Relaxed structures from a DFT study of Mo(C6H6)2 adsorbed on β-Si3N4(0001) with 6.0 NH2 and 6.0 NH per nm²

They can include metastable forms and reference structures, such as a clean host or a free molecule. Learned potentials proposed many of the starting structures, and made any amorphous part.

A slab (C12H57MoN69Si45), relaxed in r2SCAN+rVV10 with the first 60 atoms held:
184
Lattice="13.1581 0 0 -6.5791 11.3953 0 0 0 30" pbc="T T F"
H 10.907 0.976 5
H 6.859 1.361 5
H 1.971 1.461 5
H 4.328 4.775 5
H 0.28 5.159 5
H 8.55 5.26 5
H -2.251 8.573 5
H 6.859 8.957 5
H 1.971 9.058 5
H 4.546 1.866 5.36
H -0.657 2.727 5.36
H 9.268 3.005 5.359
H -2.033 5.664 5.36
H 5.922 6.525 5.36
H 2.689 6.803 5.359
H 4.546 9.463 5.36
H -0.657 10.323 5.36
H -3.89 10.602 5.359
N 8.772 0 6.197
Si 10.487 0.212 6.197
Si 7.731 1.379 6.197
Si 1.52 2.207 6.197
N -0.203 2.392 6.197
N 4.609 2.426 6.197
N 8.752 2.779 6.197
N 2.193 3.798 6.197
Si 3.908 4.011 6.197
Si 1.152 5.177 6.197
Si 8.099 6.006 6.197
N -1.97 6.225 6.197
N 6.376 6.191 6.197
N 2.173 6.577 6.197
N -4.386 7.597 6.197
Si -2.672 7.809 6.197
Si 7.731 8.975 6.197
Si 1.52 9.804 6.197
N -0.203 9.989 6.197
N 4.609 10.023 6.197
N -4.406 10.375 6.197
N 4.386 0 7.649
N 10.985 1.02 7.649
N 1.97 1.372 7.649
N 6.782 1.406 7.649
Si 5.059 1.591 7.649
Si -1.152 2.42 7.649
Si 9.251 3.586 7.649
N -2.193 3.799 7.649
N 4.406 4.818 7.649
N 0.203 5.205 7.649
N 8.549 5.171 7.649
Si -1.52 5.389 7.649
Si 5.427 6.218 7.649
Si 2.672 7.384 7.649
N 4.386 7.597 7.649
N -2.173 8.617 7.649
N 1.97 8.969 7.649
N 6.782 9.003 7.649
Si 5.059 9.188 7.649
Si -1.152 10.017 7.649
Si -3.908 11.183 7.649
N 8.773 0 9.131
Si 10.494 0.201 9.103
Si 7.738 1.39 9.102
Si 1.505 2.208 9.1
N -0.22 2.393 9.095
N 4.618 2.413 9.095
N 8.76 2.792 9.095
N 2.192 3.798 9.131
Si 3.914 3.998 9.102
Si 1.159 5.189 9.102
Si 8.085 6.006 9.103
N -1.962 6.211 9.096
N 6.36 6.19 9.095
N 2.18 6.591 9.095
N -4.386 7.597 9.132
Si -2.665 7.797 9.102
Si 7.738 8.987 9.102
Si 1.506 9.805 9.102
N -0.219 9.989 9.095
N 4.617 10.01 9.095
N -4.398 10.388 9.094
N 10.991 1.001 10.558
N 1.95 1.375 10.551
N 6.797 1.419 10.558
Si 5.077 1.589 10.557
Si -1.163 2.408 10.557
Si 9.246 3.6 10.558
N -2.193 3.799 10.65
N 4.41 4.802 10.556
N 0.216 5.219 10.557
N 8.532 5.174 10.557
Si -1.504 5.385 10.557
Si 5.416 6.206 10.557
Si 2.666 7.401 10.556
N -2.167 8.599 10.557
N 1.952 8.974 10.557
N 6.794 9.014 10.556
Si 5.074 9.183 10.557
Si -1.162 10.005 10.558
Si -3.911 11.199 10.554
N 4.387 0.001 10.652
N 4.385 7.596 10.65
N -0.156 2.424 11.937
N 4.565 2.456 11.939
N 8.753 2.724 11.94
N 6.421 6.214 11.939
N -2.013 6.25 11.942
N 2.171 6.526 11.939
N -0.158 10.014 11.941
N 4.561 10.046 11.94
N -4.397 10.309 11.931
Si 10.478 0.226 12.023
Si 7.724 1.361 12.023
Si 1.539 2.211 12.014
Si 3.898 4.028 12.02
Si 1.144 5.162 12.02
Si 8.115 6.003 12.022
Si -2.682 7.821 12.018
Si 7.723 8.954 12.017
Si 1.538 9.805 12.021
N 2.194 3.801 12.183
N 8.773 7.593 12.186
N 2.195 11.394 12.185
H 4.124 1.82 12.605
H 9.508 2.682 12.624
H -0.494 3.101 12.619
H -2.434 5.617 12.621
H 2.929 6.485 12.62
H 6.078 6.884 12.626
H 4.137 9.414 12.618
H -3.633 10.248 12.602
H -0.492 10.7 12.619
N 10.924 1.125 13.43
N 6.717 1.285 13.423
N 2.115 1.355 13.385
N 4.331 4.929 13.43
N 0.148 5.088 13.433
N 8.677 5.173 13.43
N -2.245 8.728 13.429
N 6.724 8.89 13.427
N 2.099 8.974 13.43
H 1.851 0.385 13.474
H 6.037 9.621 13.547
H 11.904 1.337 13.554
H 6.044 2.025 13.56
H 8.364 4.222 13.567
H 5.308 5.124 13.593
H -0.519 5.833 13.572
H 1.782 8.025 13.567
H -1.263 8.922 13.566
H 10.504 0.805 14.291
H 7.184 1.046 14.287
H 2.111 1.817 14.284
H 3.853 4.658 14.277
H 0.655 4.88 14.283
H 8.616 5.709 14.284
H -2.677 8.389 14.278
H 7.22 8.697 14.286
H 2.038 9.512 14.283
H -2.502 11.339 14.692
H 4.127 2.394 15.151
H -6.164 11.25 15.209
H 0.398 2.315 15.632
C 4.184 0.301 15.71
C 4.207 1.692 15.974
C 0.568 0.231 16.214
C 0.57 1.627 16.454
H -2.304 9.712 16.582
C -2.281 10.777 16.78
H 7.351 9.656 17.106
Mo 2.541 0.763 17.249
C 4.342 2.165 17.302
C -5.809 10.725 17.288
H 4.353 3.231 17.502
C 0.783 2.123 17.763
H 0.796 3.192 17.944
C -2.142 11.247 18.11
C 4.459 1.244 18.372
C -5.607 11.219 18.6
C 0.984 1.221 18.837
H -2.064 10.542 18.93
H 4.555 1.603 19.39
H -5.445 10.532 19.421
H 1.154 1.599 19.838

A slab (C12H57MoN69Si45), relaxed in r2SCAN+rVV10 with the first 60 atoms held:
184
Lattice="13.1581 0 0 -6.5791 11.3953 0 0 0 30" pbc="T T F"
H 10.907 0.976 5
H 6.859 1.361 5
H 1.971 1.461 5
H 4.328 4.775 5
H 0.28 5.159 5
H 8.55 5.26 5
H -2.251 8.573 5
H 6.859 8.957 5
H 1.971 9.058 5
H 4.546 1.866 5.36
H -0.657 2.727 5.36
H 9.268 3.005 5.359
H -2.033 5.664 5.36
H 5.922 6.525 5.36
H 2.689 6.803 5.359
H 4.546 9.463 5.36
H -0.657 10.323 5.36
H -3.89 10.602 5.359
N 8.772 0 6.197
Si 10.487 0.212 6.197
Si 7.731 1.379 6.197
Si 1.52 2.207 6.197
N -0.203 2.392 6.197
N 4.609 2.426 6.197
N 8.752 2.779 6.197
N 2.193 3.798 6.197
Si 3.908 4.011 6.197
Si 1.152 5.177 6.197
Si 8.099 6.006 6.197
N -1.97 6.225 6.197
N 6.376 6.191 6.197
N 2.173 6.577 6.197
N -4.386 7.597 6.197
Si -2.672 7.809 6.197
Si 7.731 8.975 6.197
Si 1.52 9.804 6.197
N -0.203 9.989 6.197
N 4.609 10.023 6.197
N -4.406 10.375 6.197
N 4.386 0 7.649
N 10.985 1.02 7.649
N 1.97 1.372 7.649
N 6.782 1.406 7.649
Si 5.059 1.591 7.649
Si -1.152 2.42 7.649
Si 9.251 3.586 7.649
N -2.193 3.799 7.649
N 4.406 4.818 7.649
N 0.203 5.205 7.649
N 8.549 5.171 7.649
Si -1.52 5.389 7.649
Si 5.427 6.218 7.649
Si 2.672 7.384 7.649
N 4.386 7.597 7.649
N -2.173 8.617 7.649
N 1.97 8.969 7.649
N 6.782 9.003 7.649
Si 5.059 9.188 7.649
Si -1.152 10.017 7.649
Si -3.908 11.183 7.649
N 8.772 0 9.131
Si 10.493 0.2 9.103
Si 7.738 1.39 9.102
Si 1.506 2.208 9.102
N -0.219 2.391 9.095
N 4.617 2.413 9.095
N 8.76 2.792 9.095
N 2.193 3.799 9.131
Si 3.914 3.999 9.102
Si 1.159 5.19 9.101
Si 8.085 6.006 9.101
N -1.963 6.211 9.094
N 6.36 6.19 9.095
N 2.182 6.591 9.095
N -4.386 7.597 9.132
Si -2.665 7.797 9.101
Si 7.737 8.987 9.102
Si 1.506 9.804 9.103
N -0.219 9.989 9.095
N 4.617 10.01 9.095
N -4.399 10.389 9.095
N 4.386 0.001 10.649
N 10.989 1.002 10.558
N 1.954 1.377 10.555
N 6.795 1.419 10.557
Si 5.076 1.587 10.556
Si -1.163 2.406 10.558
Si 9.246 3.601 10.558
N 4.412 4.8 10.557
N 0.216 5.22 10.553
N 8.531 5.175 10.556
Si -1.504 5.386 10.556
Si 5.415 6.206 10.557
Si 2.667 7.399 10.557
N 4.386 7.596 10.65
N -2.168 8.602 10.555
N 1.95 8.972 10.558
N 6.793 9.015 10.556
Si 5.074 9.184 10.557
Si -1.163 10.007 10.556
Si -3.912 11.199 10.556
N -2.192 3.798 10.654
N -0.155 2.414 11.939
N 4.567 2.453 11.94
N 8.75 2.727 11.941
N 6.419 6.215 11.941
N -2.028 6.253 11.935
N 2.176 6.519 11.938
N -0.159 10.02 11.94
N 4.561 10.049 11.94
N -4.41 10.325 11.938
Si 10.476 0.227 12.022
Si 7.723 1.363 12.021
Si 1.54 2.207 12.019
Si 3.9 4.024 12.02
Si 1.147 5.156 12.015
Si 8.114 6.009 12.016
Si -2.687 7.829 12.016
Si 7.719 8.962 12.02
Si 1.536 9.805 12.022
N 8.771 0 12.184
N 2.197 3.795 12.182
N 8.768 7.598 12.183
H 4.15 1.818 12.62
H 9.509 2.675 12.62
H -0.482 3.111 12.609
H -2.472 5.622 12.602
H 2.932 6.475 12.62
H 6.081 6.895 12.622
H 4.147 9.416 12.624
H -3.657 10.283 12.624
H -0.493 10.708 12.615
N 10.914 1.134 13.424
N 6.723 1.291 13.429
N 2.105 1.379 13.428
N 4.334 4.925 13.432
N 0.119 5.077 13.39
N 8.685 5.181 13.427
N -2.251 8.736 13.421
N 6.72 8.89 13.429
N 2.092 8.969 13.429
H -0.599 5.78 13.476
H -1.278 8.977 13.544
H 1.785 0.435 13.588
H 11.891 1.348 13.562
H 6.057 2.038 13.567
H 8.361 4.236 13.578
H 5.313 5.13 13.571
H 1.78 8.016 13.554
H 6.053 9.636 13.568
H 10.47 0.852 14.286
H 7.217 1.071 14.283
H 2.104 1.927 14.276
H 3.899 4.595 14.283
H 0.533 4.869 14.287
H 8.634 5.734 14.272
H -2.67 8.412 14.281
H 7.215 8.672 14.282
H 2.022 9.495 14.289
H -2.093 4.005 14.599
H -0.485 7.315 15.065
H 0.014 2.89 15.333
C -1.925 3.805 15.651
H 1.624 6.216 15.826
C -0.727 3.178 16.071
C -0.35 7.071 16.113
H 9.344 4.657 16.293
C 0.843 6.442 16.545
C 10.261 4.173 16.61
H -2.283 7.857 16.722
C -1.367 7.38 17.05
Mo -0.924 5.15 17.221
C -0.499 2.921 17.446
H 0.422 2.448 17.766
C 1.02 6.118 17.912
C 10.483 3.917 17.986
H 1.929 5.628 18.24
C -1.475 3.29 18.405
C -1.189 7.062 18.419
H 9.742 4.212 18.72
C 0.004 6.429 18.85
H -1.971 7.288 19.135
H -1.299 3.105 19.458
H 0.134 6.173 19.895

A slab (C12H57MoN69Si45), relaxed in r2SCAN+rVV10 with the first 60 atoms held:
184
Lattice="13.1581 0 0 -6.5791 11.3953 0 0 0 30" pbc="T T F"
H 10.907 0.976 5
H 6.859 1.361 5
H 1.971 1.461 5
H 4.328 4.775 5
H 0.28 5.159 5
H 8.55 5.26 5
H -2.251 8.573 5
H 6.859 8.957 5
H 1.971 9.058 5
H 4.546 1.866 5.36
H -0.657 2.727 5.36
H 9.268 3.005 5.359
H -2.033 5.664 5.36
H 5.922 6.525 5.36
H 2.689 6.803 5.359
H 4.546 9.463 5.36
H -0.657 10.323 5.36
H -3.89 10.602 5.359
N 8.772 0 6.197
Si 10.487 0.212 6.197
Si 7.731 1.379 6.197
Si 1.52 2.207 6.197
N -0.203 2.392 6.197
N 4.609 2.426 6.197
N 8.752 2.779 6.197
N 2.193 3.798 6.197
Si 3.908 4.011 6.197
Si 1.152 5.177 6.197
Si 8.099 6.006 6.197
N -1.97 6.225 6.197
N 6.376 6.191 6.197
N 2.173 6.577 6.197
N -4.386 7.597 6.197
Si -2.672 7.809 6.197
Si 7.731 8.975 6.197
Si 1.52 9.804 6.197
N -0.203 9.989 6.197
N 4.609 10.023 6.197
N -4.406 10.375 6.197
N 4.386 0 7.649
N 10.985 1.02 7.649
N 1.97 1.372 7.649
N 6.782 1.406 7.649
Si 5.059 1.591 7.649
Si -1.152 2.42 7.649
Si 9.251 3.586 7.649
N -2.193 3.799 7.649
N 4.406 4.818 7.649
N 0.203 5.205 7.649
N 8.549 5.171 7.649
Si -1.52 5.389 7.649
Si 5.427 6.218 7.649
Si 2.672 7.384 7.649
N 4.386 7.597 7.649
N -2.173 8.617 7.649
N 1.97 8.969 7.649
N 6.782 9.003 7.649
Si 5.059 9.188 7.649
Si -1.152 10.017 7.649
Si -3.908 11.183 7.649
N 8.772 0 9.135
Si 10.494 0.2 9.104
Si 7.738 1.391 9.103
Si 1.505 2.208 9.102
N -0.219 2.391 9.094
N 4.617 2.414 9.094
N 8.761 2.792 9.095
N 2.192 3.799 9.132
Si 3.914 3.999 9.102
Si 1.159 5.189 9.102
Si 8.085 6.006 9.103
N -1.963 6.211 9.094
N 6.361 6.19 9.095
N 2.18 6.591 9.095
N -4.387 7.597 9.133
Si -2.665 7.797 9.101
Si 7.737 8.988 9.103
Si 1.506 9.804 9.104
N -0.219 9.988 9.094
N 4.616 10.009 9.096
N -4.4 10.389 9.095
N 4.385 0.002 10.646
N 10.992 0.999 10.56
N 1.951 1.376 10.557
N 6.797 1.424 10.557
Si 5.077 1.588 10.555
Si -1.163 2.407 10.556
Si 9.247 3.601 10.557
N -2.192 3.798 10.647
N 4.411 4.802 10.556
N 0.216 5.223 10.557
N 8.53 5.174 10.558
Si -1.505 5.385 10.555
Si 5.416 6.207 10.556
Si 2.668 7.4 10.555
N 4.386 7.596 10.647
N -2.167 8.598 10.556
N 1.949 8.972 10.561
N 6.793 9.02 10.559
Si 5.073 9.184 10.559
Si -1.166 10.007 10.553
Si -3.913 11.199 10.556
N -0.151 2.434 11.933
N 4.55 2.453 11.93
N 8.759 2.723 11.94
N -2.021 6.248 11.937
N 6.421 6.22 11.939
N 2.183 6.519 11.937
N -0.162 10.032 11.934
N 4.548 10.043 11.94
N -4.402 10.321 11.938
Si 10.476 0.227 12.028
Si 7.722 1.367 12.026
Si 1.541 2.212 12.019
Si 3.896 4.028 12.018
Si 1.145 5.163 12.019
Si 8.115 6.007 12.021
Si -2.684 7.821 12.016
Si 7.722 8.962 12.022
Si 1.531 9.807 12.023
N 8.769 0.001 12.203
N 2.193 3.802 12.187
N -4.388 7.598 12.186
H 4.133 1.82 12.612
H 9.517 2.676 12.62
H -0.488 3.119 12.609
H -2.44 5.615 12.618
H 2.945 6.465 12.613
H 6.081 6.898 12.62
H 4.146 9.413 12.633
H -3.646 10.279 12.621
H -0.494 10.736 12.593
N 10.957 1.14 13.41
N 6.695 1.32 13.404
N 2.102 1.377 13.428
N 4.341 4.924 13.427
N 0.142 5.098 13.425
N 8.674 5.172 13.428
N -2.228 8.72 13.42
N 2.043 8.949 13.439
N 6.722 8.895 13.43
H 11.939 1.373 13.468
H 6.021 2.063 13.511
H 1.76 7.977 13.464
H -1.241 8.906 13.538
H 1.789 0.426 13.559
H 8.363 4.219 13.553
H 5.32 5.13 13.565
H -0.533 5.838 13.555
H 6.056 9.643 13.564
H 10.606 0.822 14.302
H 7.066 1.012 14.293
H 2.025 1.908 14.284
H 3.899 4.616 14.282
H 0.629 4.882 14.283
H 8.603 5.703 14.285
H -2.658 8.415 14.282
H 7.218 8.688 14.285
H 1.768 9.413 14.296
H -1.371 10.874 14.783
H 2.306 11.375 14.845
H 4.882 1.72 15.802
H 8.485 2.262 15.775
C 8.836 0.123 15.92
C -1.359 10.975 15.861
H -0.981 8.871 16.241
C 5.029 0.856 16.441
C 8.603 1.419 16.447
H 2.606 9.424 16.389
C -1.149 9.845 16.687
C 2.416 10.412 16.792
Mo 6.993 0.016 17.261
C 8.513 1.605 17.848
C 5.029 1.002 17.851
C -1.15 9.987 18.097
C 2.327 10.601 18.192
H 4.888 1.979 18.297
H 8.32 2.592 18.252
C 8.66 0.498 18.721
H -0.986 9.124 18.732
C -1.358 11.263 18.678
H 2.433 9.754 18.86
H 8.578 0.638 19.792
H -1.347 11.376 19.756
